Relaxed structures from a DFT study of atomic Ti adsorbed on Si-terminated C49-TiSi2(021) (axes a < c < b)

They can include metastable forms and reference structures, such as a clean host or a free molecule. Learned potentials proposed many of the starting structures, and made any amorphous part.

A slab (Si60Ti31), relaxed in rev-vdW-DF2 with the first 50 atoms held:
91
Lattice="11.7086 0 0 -1.6479 11.592 0 0 0 22.5" pbc="T T F"
Si 1.822 2.099 6
Si 10.859 4.418 6
Si 8.188 6.736 6
Si 5.517 9.055 6
Si 2.845 11.373 6
Si 8.806 2.053 6.371
Si 6.135 4.371 6.371
Si 3.464 6.689 6.371
Si 0.793 9.008 6.371
Si 9.83 11.326 6.371
Ti 7.108 0.096 7.026
Ti 4.437 2.414 7.026
Ti 1.766 4.732 7.026
Ti -0.906 7.051 7.026
Ti 8.132 9.369 7.026
Ti 11.299 2.226 7.299
Ti 8.627 4.544 7.299
Ti 5.956 6.863 7.299
Ti 3.285 9.181 7.299
Ti 0.614 11.499 7.299
Si 9.6 0.269 7.954
Si 6.929 2.587 7.954
Si 4.258 4.906 7.954
Si 1.586 7.224 7.954
Si -1.085 9.543 7.954
Si 4.876 0.222 8.325
Si 2.205 2.541 8.325
Si -0.466 4.859 8.325
Si 8.571 7.177 8.325
Si 5.9 9.496 8.325
Si 0.732 0.844 9.162
Si 9.77 3.162 9.162
Si 7.098 5.481 9.162
Si 4.427 7.799 9.162
Si 1.756 10.117 9.162
Si 7.717 0.797 9.533
Si 5.045 3.115 9.533
Si 2.374 5.434 9.533
Si -0.297 7.752 9.533
Si 8.74 10.07 9.533
Ti 3.347 1.158 10.188
Ti 0.676 3.477 10.188
Ti 9.713 5.795 10.188
Ti 7.042 8.114 10.188
Ti 4.371 10.432 10.188
Ti 10.209 0.97 10.46
Ti 7.538 3.289 10.46
Ti 4.866 5.607 10.46
Ti 2.195 7.926 10.46
Ti -0.476 10.244 10.46
Si 5.835 1.343 11.127
Si 3.171 3.654 11.134
Si 0.508 5.966 11.127
Si 9.539 8.281 11.116
Si 6.856 10.61 11.116
Si 1.149 1.324 11.533
Si 10.188 3.633 11.515
Si 7.501 5.948 11.512
Si 4.833 8.264 11.512
Si 2.163 10.598 11.515
Si 8.709 1.953 12.317
Si 6.038 4.268 12.333
Si 3.376 6.579 12.333
Si 0.708 8.897 12.317
Si 9.746 11.23 12.354
Si 7.638 8.8 12.701
Si 3.916 1.824 12.8
Si 1.255 4.133 12.8
Si 10.32 6.446 12.777
Si 4.929 11.124 12.777
Ti 8.591 4.484 13.337
Ti 3.23 9.136 13.337
Ti 11.242 2.156 13.373
Ti 5.927 6.829 13.38
Ti 0.553 11.433 13.373
Ti 10.198 8.963 13.528
Ti 7.439 11.358 13.528
Ti 6.454 2.051 13.6
Ti 3.789 4.365 13.611
Ti 1.123 6.678 13.6
Si 4.778 0.133 14.358
Si 2.125 2.448 14.366
Si -0.541 4.75 14.358
Si 8.513 6.914 14.398
Si 5.647 9.401 14.398
Si 8.873 2.143 14.642
Si 0.873 9.086 14.642
Si 6.23 4.471 14.65
Si 3.55 6.797 14.65
Si 9.801 11.293 14.734
Ti 7.991 9.207 15.166

A slab (Si60Ti31, net moment 0.9 μB), relaxed in rev-vdW-DF2 with the first 50 atoms held:
91
Lattice="11.7086 0 0 -1.6479 11.592 0 0 0 22.5" pbc="T T F"
Si 1.822 2.099 6
Si 10.859 4.418 6
Si 8.188 6.736 6
Si 5.517 9.055 6
Si 2.845 11.373 6
Si 8.806 2.053 6.371
Si 6.135 4.371 6.371
Si 3.464 6.689 6.371
Si 0.793 9.008 6.371
Si 9.83 11.326 6.371
Ti 7.108 0.096 7.026
Ti 4.437 2.414 7.026
Ti 1.766 4.732 7.026
Ti -0.906 7.051 7.026
Ti 8.132 9.369 7.026
Ti 11.299 2.226 7.299
Ti 8.627 4.544 7.299
Ti 5.956 6.863 7.299
Ti 3.285 9.181 7.299
Ti 0.614 11.499 7.299
Si 9.6 0.269 7.954
Si 6.929 2.587 7.954
Si 4.258 4.906 7.954
Si 1.586 7.224 7.954
Si -1.085 9.543 7.954
Si 4.876 0.222 8.325
Si 2.205 2.541 8.325
Si -0.466 4.859 8.325
Si 8.571 7.177 8.325
Si 5.9 9.496 8.325
Si 0.732 0.844 9.162
Si 9.77 3.162 9.162
Si 7.098 5.481 9.162
Si 4.427 7.799 9.162
Si 1.756 10.117 9.162
Si 7.717 0.797 9.533
Si 5.045 3.115 9.533
Si 2.374 5.434 9.533
Si -0.297 7.752 9.533
Si 8.74 10.07 9.533
Ti 3.347 1.158 10.188
Ti 0.676 3.477 10.188
Ti 9.713 5.795 10.188
Ti 7.042 8.114 10.188
Ti 4.371 10.432 10.188
Ti 10.209 0.97 10.46
Ti 7.538 3.289 10.46
Ti 4.866 5.607 10.46
Ti 2.195 7.926 10.46
Ti -0.476 10.244 10.46
Si 5.837 1.345 11.14
Si 3.183 3.644 11.146
Si 0.504 5.977 11.138
Si 9.526 8.301 11.146
Si 6.876 10.605 11.14
Si 1.145 1.326 11.517
Si 10.188 3.645 11.515
Si 7.517 5.957 11.517
Si 4.864 8.235 11.483
Si 2.126 10.611 11.483
Si 8.717 1.949 12.322
Si 6.045 4.259 12.326
Si 9.732 11.221 12.326
Si 3.379 6.575 12.362
Si 0.692 8.907 12.362
Si 4.967 11.12 12.737
Si 1.261 4.15 12.804
Si 10.297 6.47 12.804
Si 3.928 1.798 12.865
Si 7.594 8.779 12.865
Ti 3.24 9.13 13.178
Ti 11.256 2.18 13.343
Ti 8.588 4.496 13.343
Ti 5.922 6.798 13.349
Ti 0.555 11.457 13.349
Ti 6.47 2.036 13.61
Ti 3.788 4.372 13.602
Ti 1.13 6.698 13.606
Ti 10.161 9.002 13.602
Ti 7.471 11.329 13.61
Si 4.848 0.011 14.39
Si 2.115 2.472 14.371
Si -0.529 4.787 14.36
Si 8.515 7.079 14.371
Si 5.695 9.438 14.39
Si 8.895 2.155 14.636
Si 6.217 4.455 14.642
Si 9.902 11.419 14.642
Si 3.585 6.795 14.735
Si 0.88 9.143 14.735
Ti 3.31 9.21 15.612
